Relaxed structures: F-43m AgI(110) on P21/c Ag2SiS3(001)

3 cells of AgI(110) on 2 of Ag2SiS3(001), with [001] along [100]; the film is strained by +1.1% and −4.3% in the plane and +1.7% along its normal. The learned potential PET-MAD placed the film on the substrate, for up to three pairs of terminations. DFT then relaxed up to 6 Å on each side of the interface, with the rest of the substrate held and the rest of the film rigid, and the same atoms of each slab alone.

The interface (56 Ag, 24 I, 48 S and 16 Si atoms), relaxed in r2SCAN+rVV10:
144
Lattice="6.5875 0 0 0 13.223 0 0 0 53.76" pbc="T T F"
Ag 1.052 6.537 7.008
Ag 1.052 13.148 7.008
S 6.018 1.668 7.084
S 6.018 8.28 7.084
S 2.569 4.672 7.228
S 2.569 11.283 7.228
Ag 0.326 3.821 8.015
Ag 0.326 10.433 8.015
S 3.085 1.165 8.79
S 3.085 7.777 8.79
Si 5.247 1.034 8.924
Si 5.247 7.645 8.924
Si 3.2 5.605 8.995
Si 3.2 12.217 8.995
S 5.347 5.491 9.237
S 5.347 12.102 9.237
Ag 1.731 2.574 10.38
Ag 1.731 9.185 10.38
S 5.893 2.005 10.674
S 5.893 8.616 10.674
S 2.252 4.991 10.768
S 2.252 11.602 10.768
Ag 0.806 0.223 11.897
Ag 4.195 3.529 11.866
Ag 0.806 6.835 11.897
Ag 4.195 10.14 11.866
S 2.739 1.676 12.994
S 5.68 5.317 13.046
S 2.739 8.288 12.994
S 5.68 11.929 13.046
Ag 3.27 5.88 13.525
Ag 3.27 12.492 13.525
S 6.185 2.176 14.486
S 6.185 8.787 14.486
Si 1.756 2.28 14.745
Si 1.756 8.891 14.745
Si 6.295 4.332 14.783
Si 6.295 10.943 14.783
S 1.866 4.436 15.042
S 1.866 11.047 15.042
Ag 4.781 0.731 16.003
Ag 4.781 7.343 16.003
S 2.371 1.294 16.483
S 5.312 4.935 16.534
S 2.371 7.906 16.483
S 5.312 11.547 16.534
Ag 0.658 6.388 17.631
Ag 0.658 13 17.631
Ag 3.855 3.083 17.662
Ag 3.855 9.694 17.662
S 5.789 1.629 18.758
S 2.142 4.6 18.81
S 5.789 8.241 18.758
S 2.142 11.212 18.81
Ag 6.32 4.037 19.29
Ag 6.32 10.649 19.29
S 2.647 1.13 20.25
S 2.647 7.742 20.25
Si 4.806 1.026 20.51
Si 2.757 5.585 20.547
Si 4.806 7.638 20.51
Si 2.757 12.197 20.547
S 4.916 5.482 20.806
S 4.916 12.093 20.806
Ag 1.243 2.574 21.767
Ag 1.243 9.186 21.767
S 5.421 2.011 22.247
S 5.421 8.623 22.247
S 1.774 4.982 22.299
S 1.774 11.594 22.299
Ag 0.318 0.223 23.426
Ag 3.708 3.529 23.395
Ag 0.318 6.835 23.426
Ag 3.708 10.14 23.395
S 5.161 5.304 24.479
S 2.272 8.297 24.528
S 2.249 1.735 24.598
S 5.194 11.89 24.583
Ag 2.735 12.477 24.981
Ag 2.814 5.944 25.303
S 5.674 2.129 25.968
S 5.804 8.718 26.099
Si 5.601 4.3 26.249
Si 1.219 2.311 26.338
Si 1.385 8.933 26.326
Si 5.789 10.879 26.325
S 1.351 11.094 26.636
S 1.179 4.481 26.7
Ag 4.157 0.614 27.281
S 4.412 4.888 27.835
Ag 4.609 7.5 27.956
S 2.115 7.865 27.961
S 4.622 11.446 27.984
S 1.863 1.288 28.061
Ag 6.403 13.191 28.907
Ag 3.429 2.917 29.161
Ag 0.465 4.634 29.234
Ag 4.808 9.702 29.9
Ag 1.917 9.092 30.055
I 6.091 7.09 30.447
I 5.897 2.38 30.486
I 0.449 11.333 30.924
I 2.335 4.699 31.954
Ag 4.571 11.397 32.402
I 3 0.443 32.46
I 3.222 8.898 32.566
Ag 4.576 6.113 32.681
Ag 4.306 2.977 32.893
Ag 1.439 0.245 34.77
I 6.275 2.449 34.768
Ag 1.439 4.653 34.77
I 6.275 6.856 34.768
Ag 1.439 9.06 34.77
I 6.275 11.264 34.768
I 2.981 0.245 37.11
Ag 4.733 2.449 37.111
I 2.981 4.653 37.11
Ag 4.733 6.857 37.111
I 2.981 9.06 37.11
Ag 4.733 11.264 37.111
Ag 1.439 0.245 39.453
I 6.275 2.449 39.452
Ag 1.439 4.653 39.453
I 6.275 6.856 39.452
Ag 1.439 9.06 39.453
I 6.275 11.264 39.452
I 2.981 0.245 41.794
Ag 4.733 2.449 41.795
I 2.981 4.653 41.794
Ag 4.733 6.857 41.795
I 2.981 9.06 41.794
Ag 4.733 11.264 41.795
I 6.382 2.448 44.065
I 6.382 6.856 44.065
I 6.382 11.263 44.065
Ag 1.659 0.233 44.291
Ag 1.659 4.64 44.291
Ag 1.659 9.048 44.291
Ag 3.82 2.529 45.22
Ag 3.82 6.937 45.22
Ag 3.82 11.345 45.22
I 2.969 0.321 46.718
I 2.969 4.729 46.718
I 2.969 9.136 46.718

The strained slab of F-43m AgI(110) alone (24 Ag and 24 I atoms), relaxed in r2SCAN+rVV10:
48
Lattice="6.5875 0 0 0 13.223 0 0 0 30.24" pbc="T T F"
I 6.308 7.043 6.695
I 6.198 11.418 6.686
I 6.328 2.681 6.9
Ag 0.705 4.953 8.224
Ag 0.545 9.265 8.19
Ag 0.348 0.35 8.305
Ag 5.008 6.903 9.106
Ag 4.976 11.253 9.142
Ag 4.817 2.297 9.177
I 2.99 0.166 9.318
I 3.174 4.691 9.439
I 3.075 9.072 9.36
Ag 1.427 0.278 11.637
I 6.262 2.482 11.635
Ag 1.427 4.686 11.637
I 6.262 6.89 11.635
Ag 1.427 9.094 11.637
I 6.262 11.297 11.635
I 2.968 0.278 13.977
Ag 4.721 2.482 13.979
I 2.968 4.686 13.977
Ag 4.721 6.89 13.979
I 2.968 9.094 13.977
Ag 4.721 11.297 13.979
Ag 1.427 0.278 16.321
I 6.262 2.482 16.319
Ag 1.427 4.686 16.321
I 6.262 6.89 16.319
Ag 1.427 9.094 16.321
I 6.262 11.297 16.319
I 2.968 0.278 18.661
Ag 4.721 2.482 18.663
I 2.968 4.686 18.661
Ag 4.721 6.89 18.663
I 2.968 9.094 18.661
Ag 4.721 11.297 18.663
I 6.369 2.481 20.933
I 6.369 6.889 20.933
I 6.369 11.297 20.933
Ag 1.646 0.266 21.158
Ag 1.646 4.674 21.158
Ag 1.646 9.081 21.158
Ag 3.807 2.563 22.088
Ag 3.807 6.97 22.088
Ag 3.807 11.378 22.088
I 2.957 0.354 23.586
I 2.957 4.762 23.586
I 2.957 9.17 23.586

The interface (56 Ag, 24 I, 48 S and 16 Si atoms), relaxed in r2SCAN+rVV10:
144
Lattice="6.5875 0 0 0 13.223 0 0 0 53.76" pbc="T T F"
Ag 4.303 3.221 6.84
Ag 4.303 9.833 6.84
S 6.163 1.689 7.001
S 2.569 4.848 6.975
S 6.163 8.301 7.001
S 2.569 11.46 6.975
Ag 0.416 3.919 7.842
Ag 0.416 10.531 7.842
S 3.099 1.187 8.632
S 3.099 7.799 8.632
Si 5.276 1.073 8.798
Si 3.235 5.642 8.794
Si 5.276 7.685 8.798
Si 3.235 12.254 8.794
S 5.388 5.536 9.068
S 5.388 12.147 9.068
Ag 1.721 2.577 10.216
Ag 1.721 9.189 10.216
S 2.267 4.996 10.549
S 2.267 11.608 10.549
S 5.896 2.011 10.57
S 5.896 8.623 10.57
Ag 0.806 0.223 11.738
Ag 4.195 3.529 11.707
Ag 0.806 6.835 11.738
Ag 4.195 10.14 11.707
S 2.739 1.676 12.835
S 2.739 8.288 12.835
S 5.68 5.317 12.887
S 5.68 11.929 12.887
Ag 3.27 5.88 13.366
Ag 3.27 12.492 13.366
S 6.185 2.176 14.327
S 6.185 8.787 14.327
Si 1.756 2.28 14.586
Si 6.295 4.332 14.624
Si 1.756 8.891 14.586
Si 6.295 10.943 14.624
S 1.866 4.436 14.883
S 1.866 11.047 14.883
Ag 4.781 0.731 15.844
Ag 4.781 7.343 15.844
S 2.371 1.294 16.323
S 2.371 7.906 16.323
S 5.312 4.935 16.375
S 5.312 11.547 16.375
Ag 3.855 3.083 17.503
Ag 0.658 6.388 17.472
Ag 3.855 9.694 17.503
Ag 0.658 13 17.472
S 5.789 1.629 18.599
S 5.789 8.241 18.599
S 2.142 4.6 18.651
S 2.142 11.212 18.651
Ag 6.32 4.037 19.131
Ag 6.32 10.649 19.131
S 2.647 1.13 20.091
S 2.647 7.742 20.091
Si 4.806 1.026 20.351
Si 2.757 5.585 20.388
Si 4.806 7.638 20.351
Si 2.757 12.197 20.388
S 4.916 5.482 20.647
S 4.916 12.093 20.647
Ag 1.243 2.574 21.608
Ag 1.243 9.186 21.608
S 5.421 2.011 22.088
S 1.774 4.982 22.14
S 5.421 8.623 22.088
S 1.774 11.594 22.14
Ag 3.708 3.529 23.236
Ag 3.708 10.14 23.236
Ag 0.318 0.223 23.267
Ag 0.318 6.835 23.267
S 5.194 5.297 24.33
S 5.157 11.954 24.306
S 2.209 1.736 24.469
S 2.286 8.295 24.489
Ag 2.764 5.85 24.92
Ag 2.769 12.544 24.862
S 5.723 8.823 25.798
S 5.666 2.205 25.925
Si 5.738 4.38 26.129
Si 5.701 10.992 26.081
Si 1.223 2.311 26.243
Si 1.262 9.003 26.188
S 1.29 11.161 26.381
S 1.311 4.484 26.492
Ag 4.185 7.43 27.184
Ag 4.223 0.672 27.295
S 4.661 5.048 27.781
S 4.613 11.477 27.773
S 1.899 1.332 27.975
S 1.925 8.154 28.014
Ag 0.111 6.482 28.348
Ag 0.104 12.878 28.487
Ag 1.341 9.466 30.082
I 5.261 2.396 30.294
Ag 1.243 1.323 30.577
I 5.398 7.795 30.602
Ag 5.543 5.074 30.724
I 6.506 11.698 31.041
I 1.775 4.921 32.232
Ag 4.062 11.495 32.486
Ag 4.09 3.422 32.713
I 2.514 9.182 32.721
I 2.683 0.737 32.845
Ag 3.957 6.542 32.793
Ag 0.813 0.585 34.941
I 5.648 2.788 34.94
Ag 0.813 4.992 34.941
I 5.648 7.196 34.94
Ag 0.813 9.4 34.941
I 5.648 11.604 34.94
I 2.355 0.585 37.281
Ag 4.107 2.788 37.283
I 2.355 4.992 37.281
Ag 4.107 7.196 37.283
I 2.355 9.4 37.281
Ag 4.107 11.604 37.283
Ag 0.813 0.585 39.625
I 5.648 2.788 39.623
Ag 0.813 4.992 39.625
I 5.648 7.196 39.623
Ag 0.813 9.4 39.625
I 5.648 11.604 39.623
I 2.355 0.585 41.965
Ag 4.107 2.788 41.967
I 2.355 4.992 41.965
Ag 4.107 7.196 41.967
I 2.355 9.4 41.965
Ag 4.107 11.604 41.967
I 5.756 2.788 44.237
I 5.756 7.195 44.237
I 5.756 11.603 44.237
Ag 1.032 0.572 44.462
Ag 1.032 4.98 44.462
Ag 1.032 9.388 44.462
Ag 3.194 2.869 45.392
Ag 3.194 7.277 45.392
Ag 3.194 11.684 45.392
I 2.343 0.66 46.89
I 2.343 5.068 46.89
I 2.343 9.476 46.89
